Relaxed surfaces of BaTeO3 (P21/m)

Miller indices refer to the conventional cell with roughly a = 4.7 Å, b = 6.0 Å, c = 7.3 Å, beta = 111.0°. A slab's termination, or an adsorbate's site, needn't be the most stable one. Unless it was free, the lattice is the bulk crystal's, which may come from another functional.

A (001) slab (4 Ba, 12 O and 4 Te atoms), relaxed in r2SCAN+rVV10:
20
Lattice="4.5755 0 0 0 5.9458 0 0 0 27.8855" pbc="T T F"
Te 0.125 1.486 8.15
O 1.992 1.486 8.23
O 4.448 0.057 9.343
O 4.448 2.916 9.343
Ba 2.212 4.459 9.391
Ba 4.407 1.486 11.774
O 2.165 3.057 11.761
O 2.165 5.862 11.761
Te 2.015 4.459 12.99
O 0.153 4.459 13.195
O 3.795 1.486 14.69
Te 1.933 1.486 14.895
O 1.783 0.084 16.124
O 1.783 2.889 16.124
Ba 4.117 4.459 16.111
Ba 1.736 1.486 18.494
O 4.076 3.03 18.542
O 4.076 5.889 18.542
O 1.957 4.459 19.656
Te 3.823 4.459 19.736

A (110) slab (6 Ba, 18 O and 6 Te atoms), relaxed in r2SCAN+rVV10:
30
Lattice="7.2578 0 0 -1.6399 7.3211 0 0 0 25.0941" pbc="T T F"
O 2.303 0.333 8.027
Te -0.535 6.27 8.331
O 5.739 2.256 8.601
O 3.533 4.322 8.571
Ba 1.29 2.659 8.899
O 0.582 5.204 9.386
Ba 2.907 6.946 9.459
Te 4.752 3.431 9.667
O -1.543 7.024 9.71
O 3.561 2.156 10.377
O 0.523 2.773 11.429
O 3.951 5.125 11.817
Te 6.595 1.431 11.967
O 1.82 6.971 12.013
Ba -0.478 5.319 12.103
Ba 2.816 2.158 12.991
O 0.518 0.505 13.082
Te 3.001 6.046 13.127
O 5.645 2.351 13.277
O 1.815 4.703 13.666
O 6.035 5.321 14.717
O 3.881 0.453 15.384
Te 4.844 4.046 15.427
Ba 6.689 0.531 15.635
O 1.756 2.273 15.708
Ba 1.049 4.818 16.195
O 6.063 3.155 16.523
O 3.857 5.22 16.493
Te 2.873 1.207 16.763
O 0.035 7.143 17.067

A (001) slab (6 Ba, 18 O and 6 Te atoms), relaxed in r2SCAN+rVV10 with the first 14 atoms held:
30
Lattice="4.5755 0 0 0 5.9458 0 0 0 34.6612" pbc="T T F"
Te 2.016 4.459 12.961
O 0.13 4.459 13.21
O 3.818 1.486 14.676
Te 1.932 1.486 14.925
Ba 4.135 4.459 16.069
O 1.809 0.062 16.162
O 1.809 2.911 16.162
O 4.114 3.035 18.499
O 4.114 5.884 18.499
Ba 1.788 1.486 18.592
Te 3.99 4.459 19.736
O 2.104 4.459 19.986
O 1.217 1.486 21.451
Te 3.906 1.486 21.701
Te 0.109 1.486 8.137
O 1.976 1.486 8.214
O 4.433 0.056 9.328
O 4.433 2.917 9.328
Ba 2.197 4.459 9.364
O 2.148 3.057 11.733
O 2.148 5.862 11.733
Ba 4.393 1.486 11.773
O 3.774 0.084 22.929
O 3.774 2.889 22.929
Ba 1.529 4.459 22.888
Ba 3.726 1.486 25.298
O 1.49 3.029 25.334
O 1.49 5.89 25.334
O 3.946 4.459 26.447
Te 1.238 4.459 26.525
